Relaxed structures from a DFT study of anatase TiO2 with 1 Zr for Ti in 8 formula units; (101) film at 0% biaxial strain

They can include metastable forms, forms that only their symmetry keeps from distorting, and reference structures, such as a clean host or a free molecule. Many lattices were held, and may come from another functional. Learned potentials proposed many of the starting structures, and made any amorphous part.

A crystal, started in the anatase structure (Ti7ZrO16), relaxed in PBEsol while clamped as a (101) film:
{"group": "Cm", "cell": {"a": 7.591, "b": 7.591, "c": 9.721, "beta": 90.0}, "sites": [["O", "2a", 0.2403, 0.5, 0.5516], ["O", "2a", 0.2487, 0.5, 0.959], ["O", "2a", 0.2507, 0, 0.959], ["O", "2a", 0.2588, 0, 0.5516], ["O", "2a", 0.4996, 0.5, 0.7168], ["O", "2a", 0.4996, 0, 0.7125], ["O", "2a", 0.4997, 0, 0.2855], ["O", "2a", 0.4997, 0.5, 0.2812], ["O", "4b", 0.2496, 0.25, 0.796], ["O", "4b", 0.2497, 0.25, 0.202], ["O", "4b", 0.4996, 0.2407, 0.4464], ["O", "4b", 0.4997, 0.249, 0.039], ["Ti", "2a", 0.247, 0.5, 0.7566], ["Ti", "2a", 0.2524, 0, 0.7565], ["Ti", "2a", 0.4996, 0, 0.499], ["Ti", "4b", 0.2496, 0.25, 0.999], ["Ti", "4b", 0.4997, 0.2473, 0.2414], ["Zr", "2a", 0.4995, 0.5, 0.499]]}

A crystal, started in the anatase structure (Ti7ZrO16), relaxed in r2SCAN+rVV10 while clamped as a (101) film:
{"group": "Cm", "cell": {"a": 7.603, "b": 7.603, "c": 9.701, "beta": 90.0}, "sites": [["O", "2a", 0.2402, 0.5, 0.5512], ["O", "2a", 0.2486, 0.5, 0.9594], ["O", "2a", 0.2507, 0, 0.9594], ["O", "2a", 0.259, 0, 0.5512], ["O", "2a", 0.4996, 0.5, 0.7176], ["O", "2a", 0.4996, 0, 0.7132], ["O", "2a", 0.4997, 0, 0.2848], ["O", "2a", 0.4997, 0.5, 0.2804], ["O", "4b", 0.2496, 0.25, 0.7956], ["O", "4b", 0.2497, 0.25, 0.2024], ["O", "4b", 0.4996, 0.2406, 0.4468], ["O", "4b", 0.4996, 0.2489, 0.0386], ["Ti", "2a", 0.2468, 0.5, 0.7566], ["Ti", "2a", 0.2524, 0, 0.7566], ["Ti", "2a", 0.4996, 0, 0.499], ["Ti", "4b", 0.2496, 0.25, 0.999], ["Ti", "4b", 0.4997, 0.2472, 0.2414], ["Zr", "2a", 0.4996, 0.5, 0.499]]}

A crystal, started in the anatase structure (Ti7ZrO16), relaxed in LDA while clamped as a (101) film:
{"group": "Cm", "cell": {"a": 7.536, "b": 7.536, "c": 9.634, "beta": 90.0}, "sites": [["O", "2a", 0.2403, 0.5, 0.5516], ["O", "2a", 0.2485, 0.5, 0.9595], ["O", "2a", 0.2506, 0, 0.9595], ["O", "2a", 0.2591, 0, 0.5516], ["O", "2a", 0.4996, 0, 0.2852], ["O", "2a", 0.4996, 0.5, 0.2804], ["O", "2a", 0.4997, 0, 0.7128], ["O", "2a", 0.4997, 0.5, 0.7175], ["O", "4b", 0.2496, 0.25, 0.2023], ["O", "4b", 0.2497, 0.25, 0.7957], ["O", "4b", 0.4996, 0.249, 0.0384], ["O", "4b", 0.4996, 0.2406, 0.4464], ["Ti", "2a", 0.247, 0.5, 0.7567], ["Ti", "2a", 0.2524, 0, 0.7567], ["Ti", "2a", 0.4997, 0, 0.499], ["Ti", "4b", 0.2496, 0.25, 0.999], ["Ti", "4b", 0.4996, 0.2473, 0.2413], ["Zr", "2a", 0.4997, 0.5, 0.499]]}
